Relaxed point defects in InAs (P63mc)

Each is one defect in a periodic cell, named by the atoms that it adds and removes. Nearby atoms may have rearranged, and its site needn't be the most stable one. Unless it was free, the lattice is the bulk crystal's, which may come from another functional.

Ni in place of one In atom (As24In23Ni, charge -1, atomic moments summing to 1.6 μB), relaxed in r2SCAN:
48
Lattice="8.6226 0 -7.0811 -4.3113 7.4674 -7.0811 4.3113 7.4674 7.0811" pbc="T T T"
In 6.412 8.771 -10.685
In 4.333 5.003 -10.627
As 4.282 4.963 -7.963
As 2.123 8.714 -7.987
As 6.426 8.703 -8.004
In 4.38 2.455 -7.079
In -2.17 6.233 -7.083
In 2.123 6.209 -7.083
In 6.47 6.19 -7.115
In 8.59 9.934 -7.085
In 4.284 9.96 -7.076
As 8.615 2.524 -4.687
As 0.003 9.963 -4.452
As 4.318 2.494 -4.411
As -2.118 6.237 -4.413
As 2.142 6.222 -4.413
As 6.488 6.238 -4.443
As 4.328 9.968 -4.416
As 8.668 9.961 -4.415
As 6.486 13.72 -4.449
In 6.542 1.301 -3.581
In 8.64 4.93 -3.572
In 2.174 1.249 -3.468
In 4.332 4.998 -3.544
In 2.159 8.719 -3.538
In 6.507 8.72 -3.536
In 4.338 12.474 -3.548
In 0.011 4.959 -3.433
As 4.267 4.958 -0.883
As 8.627 4.992 -0.902
As 2.122 8.656 -0.881
As 6.492 8.699 -0.879
As -0.014 12.433 -0.881
As 4.286 12.417 -0.892
As 1.963 1.272 -0.819
As -0.068 4.748 -0.77
As 10.997 8.863 -0.775
In 4.212 2.438 -0.039
Ni 0.064 2.477 -0.017
In 2.06 6.142 0.016
In 6.441 6.196 -0.008
In 10.788 6.311 -0.038
In 4.297 9.916 -0.002
As 6.477 6.241 2.651
As 2.162 6.254 2.681
As 4.345 9.965 2.65
In 4.324 4.983 3.537
In 2.219 8.741 3.642

Ni in place of one In atom (As24In23Ni, charge +1, atomic moments summing to 1.5 μB), loosely relaxed in r2SCAN:
48
Lattice="8.6226 0 -7.0811 -4.3113 7.4674 -7.0811 4.3113 7.4674 7.0811" pbc="T T T"
In 4.317 4.99 -10.631
In 6.437 8.732 -10.646
As 4.285 4.969 -7.973
As 2.117 8.733 -7.979
As 6.448 8.687 -7.981
In 4.382 2.489 -7.057
In 2.133 6.222 -7.077
In 6.49 6.157 -7.114
In -2.193 6.281 -7.065
In 4.302 9.965 -7.051
Ni 8.589 2.484 -7.044
As 8.641 2.491 -4.696
As 6.481 6.223 -4.456
As 4.307 2.482 -4.397
As -2.127 6.222 -4.4
As 2.146 6.212 -4.417
As 0.004 9.954 -4.44
As 4.323 9.967 -4.407
As 8.653 9.958 -4.419
As 6.479 13.715 -4.446
In 6.515 1.276 -3.563
In 8.626 4.932 -3.577
In 4.329 4.988 -3.556
In 6.501 8.708 -3.554
In 2.118 1.264 -3.455
In 0.012 4.935 -3.477
In 2.162 8.7 -3.543
In 0.013 12.435 -3.542
In 4.32 12.471 -3.54
As 4.299 4.979 -0.899
As 8.63 4.993 -0.911
As 2.137 8.652 -0.895
As 6.516 8.699 -0.905
As 0 12.431 -0.888
As 4.271 12.47 -0.894
As 1.867 1.383 -0.776
As -0.017 4.675 -0.801
As 11.004 8.851 -0.815
In 4.229 2.493 -0.009
In 2.113 6.155 0.018
In 6.466 6.221 0.022
In 10.821 6.283 -0.019
In 0 9.937 0
In 4.32 9.942 -0.048
As 4.331 9.962 2.599
As 2.164 6.232 2.675
As 6.469 6.25 2.67
In 2.21 8.736 3.578

Ni in place of one In atom (As24In23Ni, charge +3), loosely relaxed in r2SCAN:
48
Lattice="8.6226 0 -7.0811 -4.3113 7.4674 -7.0811 4.3113 7.4674 7.0811" pbc="T T T"
In 4.318 4.995 -10.631
As 4.283 4.962 -7.972
As 2.138 8.749 -7.978
As 6.468 8.685 -7.97
In 6.474 6.137 -7.117
In 2.152 6.242 -7.073
In 4.382 2.493 -7.047
Ni 8.595 2.486 -7.029
In -2.21 6.27 -7.036
In 4.313 9.971 -7.044
As 8.638 2.483 -4.724
As 6.495 6.23 -4.469
As 4.317 2.5 -4.385
As -2.124 6.235 -4.373
As 2.171 6.23 -4.407
As 0.03 9.969 -4.432
As 4.334 9.981 -4.401
As 8.668 9.968 -4.407
As 6.488 13.723 -4.44
In 6.502 1.268 -3.562
In 4.35 5.001 -3.561
In 8.653 4.968 -3.584
In -2.146 8.748 -3.556
In 6.517 8.726 -3.557
In 2.122 1.294 -3.462
In 0.042 4.935 -3.517
In 2.184 8.713 -3.537
In 0.034 12.437 -3.521
In 4.333 12.486 -3.524
As 4.333 5.001 -0.907
As 8.635 5.002 -0.917
As 2.151 8.658 -0.889
As 6.528 8.704 -0.906
As -0.004 12.442 -0.87
As 4.281 12.501 -0.874
As 0.04 4.626 -0.801
As 11.024 8.878 -0.783
As 1.871 1.458 -0.748
In 4.325 9.948 -0.061
In 4.277 2.536 0.001
In 2.164 6.166 0.025
In 10.822 6.288 -0.011
In 0.024 9.939 0.009
In 6.474 6.233 0.051
As 4.325 9.962 2.605
As 2.2 6.239 2.681
As 6.477 6.262 2.697
In 2.211 8.736 3.578

Ni in place of one In atom (As24In23Ni, charge -3), loosely relaxed in r2SCAN:
48
Lattice="8.6226 0 -7.0811 -4.3113 7.4674 -7.0811 4.3113 7.4674 7.0811" pbc="T T T"
In 4.347 5.012 -10.628
In 6.387 8.794 -10.631
As 4.312 4.938 -7.964
As 2.112 8.689 -7.973
As 6.437 8.661 -7.956
In 6.562 6.108 -7.132
In 2.146 6.188 -7.089
In -2.195 6.36 -7.111
In 4.273 9.922 -7.068
In 8.579 9.967 -7.096
Ni 8.594 2.461 -7.047
As 8.649 2.491 -4.748
As 4.345 2.482 -4.435
As 2.173 6.227 -4.422
As 6.525 6.208 -4.446
As -2.116 6.268 -4.429
As -0.003 9.969 -4.439
As 4.336 9.973 -4.406
As 8.666 9.972 -4.429
As 6.496 13.726 -4.448
In 6.6 1.32 -3.57
In 8.669 4.858 -3.565
In 4.36 4.979 -3.546
In 2.159 8.732 -3.539
In 6.511 8.7 -3.547
In 4.348 12.488 -3.538
In 2.186 1.296 -3.41
In 0.012 4.991 -3.425
In 10.828 8.727 -3.421
As 4.27 4.956 -0.879
As 8.615 4.954 -0.892
As 2.102 8.673 -0.884
As 6.448 8.701 -0.89
As -0.02 12.473 -0.884
As 4.258 12.45 -0.878
As 1.843 1.425 -0.77
As -0.009 4.604 -0.792
As 11.047 8.877 -0.772
In 10.745 6.339 -0.059
In 4.18 2.413 -0.044
In 2.015 6.124 -0.03
In 6.438 6.19 -0.012
In 4.262 9.936 0.006
In 8.7 9.861 -0.043
As 4.337 9.977 2.65
As 2.153 6.248 2.652
As 6.491 6.275 2.66
In 4.329 5.004 3.528

Ni in place of one In atom (As24In23Ni, charge -2, atomic moments summing to 0.9 μB), loosely relaxed in r2SCAN:
48
Lattice="8.6226 0 -7.0811 -4.3113 7.4674 -7.0811 4.3113 7.4674 7.0811" pbc="T T T"
In 4.346 5.007 -10.63
In 6.398 8.771 -10.622
As 4.304 4.962 -7.968
As 2.093 8.716 -7.962
As 6.435 8.683 -7.954
In 6.531 6.147 -7.12
In 2.133 6.199 -7.092
In -2.182 6.313 -7.109
In 4.276 9.948 -7.058
In 8.599 9.949 -7.088
Ni 8.615 2.486 -7.021
As 8.644 2.497 -4.676
As 4.334 2.481 -4.425
As 2.158 6.221 -4.428
As 6.509 6.214 -4.439
As -2.122 6.258 -4.432
As -0.01 9.96 -4.436
As 4.333 9.966 -4.4
As 8.671 9.969 -4.424
As 6.495 13.729 -4.438
In 6.566 1.31 -3.552
In 4.344 4.984 -3.551
In 8.651 4.887 -3.544
In 0.002 4.983 -3.455
In 2.155 8.718 -3.543
In 6.517 8.703 -3.547
In 4.34 12.482 -3.548
In 2.165 1.279 -3.443
As 4.269 4.958 -0.883
As 8.636 4.988 -0.876
As 2.117 8.644 -0.885
As 6.504 8.701 -0.89
As -0.009 12.446 -0.891
As 4.269 12.438 -0.894
As 1.843 1.363 -0.803
As -0.055 4.648 -0.819
As 11.054 8.867 -0.81
In 4.156 2.429 -0.03
In 2.02 6.109 -0.017
In 6.443 6.197 -0.007
In 10.795 6.332 -0.035
In 4.298 9.919 -0.022
In 8.73 9.907 -0.022
As 4.343 9.979 2.618
As 2.146 6.244 2.658
As 6.48 6.261 2.656
In 4.321 4.994 3.525
In 2.223 8.736 3.618

Ni in place of one In atom (As24In23Ni, atomic moments summing to 2.2 μB), loosely relaxed in r2SCAN:
48
Lattice="8.6226 0 -7.0811 -4.3113 7.4674 -7.0811 4.3113 7.4674 7.0811" pbc="T T T"
In 4.326 4.993 -10.631
As 4.283 4.957 -7.971
As 2.117 8.72 -7.986
As 6.442 8.68 -7.984
In 4.36 2.46 -7.07
In 6.489 6.142 -7.12
In 2.13 6.212 -7.082
In -2.203 6.288 -7.067
In 8.606 9.936 -7.084
In 4.289 9.95 -7.061
Ni 8.582 2.479 -7.05
As 8.644 2.492 -4.679
As 6.491 6.228 -4.458
As 4.31 2.487 -4.4
As -2.12 6.228 -4.397
As 2.157 6.221 -4.417
As 0.018 9.961 -4.44
As 4.329 9.972 -4.41
As 8.658 9.959 -4.419
As 6.482 13.71 -4.446
In 6.527 1.281 -3.579
In 8.643 4.938 -3.585
In 4.342 4.993 -3.554
In -2.172 8.747 -3.573
In 6.504 8.715 -3.553
In 2.137 1.277 -3.452
In 0.026 4.946 -3.478
In 2.173 8.713 -3.542
In 0.025 12.447 -3.542
In 4.33 12.478 -3.537
As 4.3 4.976 -0.894
As 8.622 4.979 -0.912
As 2.127 8.656 -0.889
As 6.488 8.701 -0.898
As -0.008 12.435 -0.883
As 4.264 12.464 -0.885
As 1.893 1.386 -0.774
As -0.004 4.692 -0.801
As 10.973 8.834 -0.799
In 4.225 2.478 -0.02
In 2.103 6.148 0.007
In 6.455 6.214 0.014
In 10.789 6.276 -0.03
In 4.294 9.937 -0.03
As 4.328 9.962 2.621
As 2.174 6.24 2.672
As 6.478 6.258 2.672
In 2.207 8.735 3.6

Ni in place of one In atom (As24In23Ni, charge +2, atomic moments summing to 0.8 μB), loosely relaxed in r2SCAN:
48
Lattice="8.6226 0 -7.0811 -4.3113 7.4674 -7.0811 4.3113 7.4674 7.0811" pbc="T T T"
As 4.281 4.947 -7.964
As 2.119 8.714 -7.981
As 6.439 8.674 -7.986
In 6.477 6.144 -7.111
In 2.132 6.201 -7.076
In -2.194 6.252 -7.061
In 4.297 9.945 -7.05
In 8.616 9.915 -7.077
In 4.377 2.466 -7.049
Ni 8.589 2.467 -7.04
As 8.622 2.49 -4.709
As 6.468 6.219 -4.453
As 4.291 2.471 -4.384
As -2.134 6.202 -4.384
As 2.139 6.196 -4.403
As 0.007 9.936 -4.441
As 8.645 9.939 -4.404
As 4.317 9.951 -4.404
As 6.469 13.694 -4.443
In 6.491 1.252 -3.573
In 8.614 4.935 -3.581
In 4.325 4.978 -3.55
In -2.179 8.719 -3.583
In 2.112 1.235 -3.453
In 0.013 4.908 -3.475
In 2.163 8.682 -3.538
In 6.49 8.699 -3.544
In 0.011 12.41 -3.535
In 4.311 12.449 -3.534
In 8.617 12.44 -3.546
As 4.298 4.965 -0.892
As 8.623 4.972 -0.911
As 2.132 8.636 -0.884
As 6.513 8.681 -0.892
As -0.001 12.41 -0.876
As 4.272 12.449 -0.88
As 1.854 1.372 -0.753
As -0.014 4.648 -0.76
As 11.012 8.836 -0.782
In 4.234 2.478 -0.017
In 2.122 6.143 0.028
In 6.464 6.203 0.027
In 10.814 6.25 -0.023
In 4.316 9.918 -0.043
As 4.321 9.938 2.623
As 2.166 6.214 2.69
As 6.464 6.227 2.68
In 2.199 8.712 3.585
